Relaxed structures: Fm-3m NbN(100) on P-6m2 MoC(10-10)

4 cells of NbN(100) on 5 of MoC(10-10), with [01-1] along [1-21-6]; the film is strained by +4.4% and +1.2% in the plane and −0.8% along its normal. The learned potential PET-MAD placed the film on the substrate, for up to three pairs of terminations. DFT then relaxed up to 6 Å on each side of the interface, with the rest of the substrate held and the rest of the film rigid, and the same atoms of each slab alone.

The interface (25 C, 25 Mo, 24 N and 24 Nb atoms), relaxed in r2SCAN+rVV10:
98
Lattice="-5.6394 2.9088 0 -2.8197 -5.8175 0 0 0 38.4" pbc="T T F"
Mo -5.64 -2.913 7.218
Mo -2.82 -2.913 7.218
Mo -5.64 -0.005 7.218
Mo -2.82 -0.005 7.218
Mo -5.64 2.904 7.218
C -4.232 -4.368 7.917
C -7.051 -1.46 7.917
C -4.232 -1.46 7.917
C -1.412 -1.46 7.917
C -4.232 1.449 7.917
Mo -2.821 -4.364 9.642
Mo -5.64 -1.455 9.642
Mo -2.821 -1.455 9.642
Mo -5.64 1.454 9.642
Mo -2.821 1.454 9.642
C -7.053 -2.909 10.485
C -4.234 -2.909 10.485
C -1.414 -2.909 10.485
C -4.234 0 10.485
C -1.414 0 10.485
Mo -5.639 -2.909 12.161
Mo -2.82 -2.909 12.161
Mo -5.639 0 12.161
Mo -2.82 0 12.161
Mo 0 0 12.161
C -4.229 -4.363 13.001
C -7.049 -1.454 13.001
C -4.23 -1.454 13.001
C -1.41 -1.454 13.001
C -4.229 1.454 13.001
Mo -2.82 -4.362 14.674
Mo -5.641 -1.456 14.67
Mo -2.819 -1.457 14.675
Mo -2.819 1.447 14.678
Mo -5.639 1.453 14.676
C -7.061 -2.921 15.504
C -4.227 -2.916 15.508
C -1.409 -2.895 15.507
C -4.233 -0.005 15.525
C -1.401 0.007 15.507
Mo -5.645 -2.907 17.146
Mo -8.438 -2.875 17.195
Mo -2.833 -2.919 17.201
Mo -5.651 0.008 17.186
Mo -2.821 -0.02 17.198
C -7.009 -1.443 17.942
C -4.364 -4.273 17.987
C -4.219 -1.526 17.954
C -1.317 -1.408 17.951
C -4.301 1.398 18.073
Nb -4.265 -2.504 19.819
Nb -2.989 0.793 19.831
Nb -5.818 1.676 19.81
Nb -7.362 -1.192 19.922
N -5.102 -0.31 20.302
N -3.702 -4.765 20.372
N -6.487 -3.13 20.35
N -2.242 -2.02 20.371
N -2.985 0.285 22.21
N -4.392 -2.469 22.257
N -7.211 -1.14 22.345
N -5.798 1.821 22.271
Nb -3.822 -4.637 22.433
Nb -6.416 -3.346 22.44
Nb -2.292 -1.932 22.407
Nb -5.056 -0.261 22.386
Nb -4.212 -2.655 24.5
Nb -7.395 -0.925 24.508
Nb -3.148 0.497 24.48
Nb -5.617 1.674 24.5
N -3.725 -4.892 24.569
N -6.468 -3.09 24.573
N -2.233 -1.618 24.572
N -5.135 -0.541 24.554
Nb -3.692 -4.722 26.667
Nb -6.512 -3.268 26.667
N -4.397 -2.54 26.667
Nb -2.283 -1.813 26.667
N -7.217 -1.086 26.667
Nb -5.102 -0.359 26.667
N -2.987 0.368 26.667
N -5.807 1.823 26.667
N -3.687 -4.701 28.816
N -6.507 -3.247 28.816
N -2.277 -1.792 28.816
N -5.097 -0.338 28.816
Nb -4.392 -2.52 28.968
Nb -7.212 -1.065 28.968
Nb -2.982 0.389 28.968
Nb -5.802 1.843 28.968
Nb -3.691 -4.717 30.883
Nb -6.511 -3.262 30.883
Nb -2.282 -1.808 30.883
Nb -5.101 -0.353 30.883
N -4.394 -2.534 31.146
N -7.213 -1.08 31.146
N -2.984 0.374 31.146
N -5.803 1.829 31.146

The strained slab of Fm-3m NbN(100) alone (24 N and 24 Nb atoms), relaxed in r2SCAN+rVV10:
48
Lattice="-5.6394 2.9088 0 -2.8197 -5.8175 0 0 0 25.6" pbc="T T F"
N -3.554 -4.832 7.222
N -6.375 -3.325 7.227
N -2.148 -1.874 7.22
N -4.962 -0.466 7.221
Nb -4.226 -2.714 7.487
Nb -7.1 -1.088 7.487
Nb -2.879 0.375 7.487
Nb -5.656 1.649 7.487
Nb -3.67 -4.692 9.483
Nb -6.255 -3.457 9.486
N -4.252 -2.447 9.519
Nb -2.026 -2.002 9.483
N -7.081 -1.339 9.52
Nb -5.08 -0.329 9.483
N -2.851 0.115 9.52
N -5.661 1.916 9.52
N -3.574 -4.949 11.664
N -6.339 -3.193 11.665
Nb -4.109 -2.735 11.69
N -2.11 -1.738 11.664
Nb -7.216 -1.042 11.693
N -4.984 -0.586 11.664
Nb -2.986 0.41 11.694
Nb -5.517 1.628 11.689
Nb -3.547 -4.815 13.836
Nb -6.366 -3.361 13.836
N -4.252 -2.634 13.836
Nb -2.137 -1.907 13.836
N -7.071 -1.179 13.836
Nb -4.956 -0.452 13.836
N -2.842 0.275 13.836
N -5.661 1.729 13.836
N -3.541 -4.794 15.985
N -6.361 -3.34 15.985
N -2.132 -1.886 15.985
N -4.951 -0.431 15.985
Nb -4.246 -2.613 16.137
Nb -7.066 -1.159 16.137
Nb -2.836 0.296 16.137
Nb -5.656 1.75 16.137
Nb -3.546 -4.81 18.052
Nb -6.365 -3.356 18.052
Nb -2.136 -1.901 18.052
Nb -4.955 -0.447 18.052
N -4.248 -2.628 18.315
N -7.068 -1.173 18.315
N -2.838 0.281 18.315
N -5.658 1.735 18.315
